Relaxed surfaces of KAuSe2 (P4/mbm)

Miller indices refer to the conventional cell with roughly a = 7.6 Å, c = 3.7 Å. A slab's termination, or an adsorbate's site, needn't be the most stable one. Unless it was free, the lattice is the bulk crystal's, which may come from another functional.

A (100) slab (4 Au, 4 K and 8 Se atoms), relaxed in r2SCAN+rVV10:
16
Lattice="3.6791 0 0 0 7.6435 0 0 0 29.395" pbc="T T F"
Se 0 6.364 7.728
Au 1.84 7.546 8.895
K 1.84 3.847 9.091
Se 0 1.161 10.016
Se 0 5.037 11.641
K 1.84 0.08 12.718
Au 1.84 3.863 12.837
Se 0 2.674 14.016
Se 0 6.496 15.379
Au 1.84 0.041 16.558
K 1.84 3.902 16.677
Se 0 1.216 17.754
Se 0 4.982 19.379
K 1.84 0.025 20.304
Au 1.84 3.724 20.5
Se 0 2.543 21.667

A (110) slab (12 Au, 12 K and 24 Se atoms), relaxed in r2SCAN+rVV10:
48
Lattice="7.3582 0 0 0 10.8095 0 0 0 31.7743" pbc="T T F"
K 1.84 0.057 8.155
K 5.519 5.348 8.155
Se 0 2.702 8.686
Se 3.679 2.702 8.686
Au 5.519 2.626 10.36
Au 1.84 2.778 10.36
Se 0.006 6.441 10.519
Se 3.673 6.441 10.519
Au 1.84 8.108 10.548
Au 5.519 8.106 10.548
Se 3.685 9.773 10.519
Se 7.352 9.773 10.519
Se 0 2.702 12.038
Se 3.679 2.702 12.038
K 1.84 0.017 13.18
K 5.519 0.01 13.188
K 1.84 5.395 13.188
K 5.519 5.387 13.18
Se 0 8.107 14.212
Se 3.679 8.107 14.212
Se 0 1.028 15.887
Se 3.679 1.028 15.887
Au 1.84 2.702 15.887
Au 5.519 2.703 15.887
Se 0 4.376 15.887
Se 3.679 4.376 15.887
Au 1.84 8.11 15.887
Au 5.519 8.104 15.887
Se 0 8.107 17.562
Se 3.679 8.107 17.562
K 1.84 0.017 18.594
K 5.519 0.01 18.586
K 1.84 5.395 18.586
K 5.519 5.387 18.594
Se 0 2.702 19.737
Se 3.679 2.702 19.737
Au 1.84 8.108 21.226
Au 5.519 8.106 21.226
Se 0.006 6.441 21.255
Se 3.673 6.441 21.255
Se 3.685 9.773 21.255
Se 7.352 9.773 21.255
Au 5.519 2.626 21.414
Au 1.84 2.778 21.414
Se 0 2.702 23.088
Se 3.679 2.702 23.088
K 1.84 0.057 23.619
K 5.519 5.348 23.619

A (310) slab (10 Au, 10 K and 20 Se atoms), relaxed in r2SCAN+rVV10 with the first 26 atoms held:
40
Lattice="3.6791 0 0 0 24.1708 0 0 0 32.3107" pbc="T T F"
Se 0 9.209 12.614
K 1.84 0 12.904
K 1.84 12.085 12.904
Se 0 14.962 13.195
Se 0 19.046 13.364
Au 1.84 8.46 14.113
Au 1.84 20.545 14.113
Se 0 22.044 14.862
Se 0 1.958 15.031
K 1.84 4.834 15.321
K 1.84 16.92 15.321
Se 0 7.71 15.612
Se 0 11.795 15.781
Au 1.84 1.209 16.53
Au 1.84 13.294 16.53
Se 0 14.793 17.279
Se 0 18.878 17.448
K 1.84 9.668 17.739
K 1.84 21.754 17.739
Se 0 0.459 18.029
Se 0 4.544 18.198
Au 1.84 6.043 18.947
Au 1.84 18.128 18.947
Se 0 7.541 19.697
K 1.84 2.417 20.156
K 1.84 14.502 20.156
Se 0 21.435 8.895
Au 1.84 22.913 9.646
Se 0 0.299 10.243
Se 0 16.369 10.166
K 1.84 19.261 10.522
Au 1.84 15.709 11.684
Se 0 17.352 20.428
Se 0 21.544 20.67
Au 1.84 23.083 21.349
Se 0 0.389 22.114
K 1.84 19.239 22.501
Se 0 14.099 22.841
Au 1.84 15.647 23.482
Se 0 17.106 24.293
